Relaxed structures: CsCuC2

One point defect at a time was put into CsCuC2: C vacancy; Cu vacancy; C interstitial. The perfect cell has 32 atoms. Its lattice was held, and the atoms relaxed.

CsCuC2 (P42/mmc), relaxed in LDA (CP2K):
{"group": "P4_2/mmc", "cell": {"a": 4.859, "c": 8.858}, "sites": [["C", "4k", 0.1281, 0.5, 0.5], ["Cs", "2e", 0, 0, 0.25], ["Cu", "2b", 0.5, 0.5, 0]]}

A neutral C vacancy in CsCuC2 (P42/mmc), 32-atom cell, spin-polarized, relaxed in r2SCAN (our DFT code):
{"group": "Imm2", "cell": {"a": 9.812, "b": 18.604, "c": 9.812}, "sites": [["C", "2a", 0, 0, 0.2473], ["C", "2a", 0, 0, 0.6824], ["C", "2a", 0, 0, 0.812], ["C", "2b", 0, 0.5, 0.1846], ["C", "2b", 0, 0.5, 0.3117], ["C", "2b", 0, 0.5, 0.6846], ["C", "2b", 0, 0.5, 0.8117], ["C", "8e", 0.1865, 0.25, 0.4981], ["C", "8e", 0.1865, 0.25, 0.998], ["Cs", "8e", 0.2469, 0.1242, 0.248], ["Cs", "8e", 0.2483, 0.1245, 0.748], ["Cu", "2a", 0, 0, 0.0363], ["Cu", "2a", 0, 0, 0.4585], ["Cu", "2b", 0, 0.5, 0.4982], ["Cu", "2b", 0, 0.5, 0.9982], ["Cu", "4d", 0, 0.25, 0.998], ["Cu", "4d", 0, 0.25, 0.4981]]}

A neutral C vacancy in CsCuC2 (P42/mmc), 32-atom cell, spin-polarized, relaxed in r2SCAN+D3(BJ)-ATM (our DFT code):
{"group": "Imm2", "cell": {"a": 9.799, "b": 18.339, "c": 9.799}, "sites": [["C", "2a", 0, 0, 0.2475], ["C", "2a", 0, 0, 0.6826], ["C", "2a", 0, 0, 0.8124], ["C", "2b", 0, 0.5, 0.1845], ["C", "2b", 0, 0.5, 0.3117], ["C", "2b", 0, 0.5, 0.6845], ["C", "2b", 0, 0.5, 0.8117], ["C", "8e", 0.1864, 0.2501, 0.4981], ["C", "8e", 0.1864, 0.25, 0.9979], ["Cs", "8e", 0.2465, 0.124, 0.248], ["Cs", "8e", 0.2484, 0.1245, 0.748], ["Cu", "2a", 0, 0, 0.0358], ["Cu", "2a", 0, 0, 0.4594], ["Cu", "2b", 0, 0.5, 0.4981], ["Cu", "2b", 0, 0.5, 0.9981], ["Cu", "4d", 0, 0.25, 0.9978], ["Cu", "4d", 0, 0.2501, 0.4981]]}

A neutral Cu vacancy in CsCuC2 (P42/mmc), 32-atom cell, spin-polarized, relaxed in r2SCAN (our DFT code):
{"group": "Immm", "cell": {"a": 9.812, "b": 9.812, "c": 18.604}, "sites": [["C", "4e", 0.1863, 0, 0], ["C", "4e", 0.1865, 0.5, 0.5], ["C", "4f", 0.1852, 0.5, 0], ["C", "4f", 0.1873, 0, 0.5], ["C", "8l", 0, 0.1864, 0.2546], ["C", "8l", 0, 0.3136, 0.2554], ["Cs", "16o", 0.242, 0.254, 0.1238], ["Cu", "2a", 0, 0, 0], ["Cu", "2b", 0, 0.5, 0.5], ["Cu", "2c", 0, 0, 0.5], ["Cu", "4i", 0, 0, 0.2543], ["Cu", "4j", 0, 0.5, 0.2562]]}

A neutral Cu vacancy in CsCuC2 (P42/mmc), 32-atom cell, spin-polarized, relaxed in PBEsol (our DFT code):
{"group": "Immm", "cell": {"a": 9.794, "b": 9.794, "c": 18.163}, "sites": [["C", "4e", 0.1859, 0, 0], ["C", "4e", 0.186, 0.5, 0.5], ["C", "4f", 0.1848, 0.5, 0], ["C", "4f", 0.1867, 0, 0.5], ["C", "8l", 0, 0.186, 0.2543], ["C", "8l", 0, 0.314, 0.2553], ["Cs", "16o", 0.2425, 0.255, 0.1234], ["Cu", "2a", 0, 0, 0], ["Cu", "2b", 0, 0.5, 0.5], ["Cu", "2c", 0, 0, 0.5], ["Cu", "4i", 0, 0, 0.254], ["Cu", "4j", 0, 0.5, 0.2563]]}

A neutral Cu vacancy in CsCuC2 (P42/mmc), 32-atom cell, spin-polarized, relaxed in r2SCAN+D3(BJ)-ATM (our DFT code):
{"group": "Immm", "cell": {"a": 9.799, "b": 9.799, "c": 18.339}, "sites": [["C", "4e", 0.1863, 0, 0], ["C", "4e", 0.1865, 0.5, 0.5], ["C", "4f", 0.1848, 0.5, 0], ["C", "4f", 0.1876, 0, 0.5], ["C", "8l", 0, 0.1864, 0.2555], ["C", "8l", 0, 0.3136, 0.2565], ["Cs", "16o", 0.2408, 0.254, 0.1239], ["Cu", "2a", 0, 0, 0], ["Cu", "2b", 0, 0.5, 0.5], ["Cu", "2c", 0, 0, 0.5], ["Cu", "4i", 0, 0, 0.2552], ["Cu", "4j", 0, 0.5, 0.2574]]}
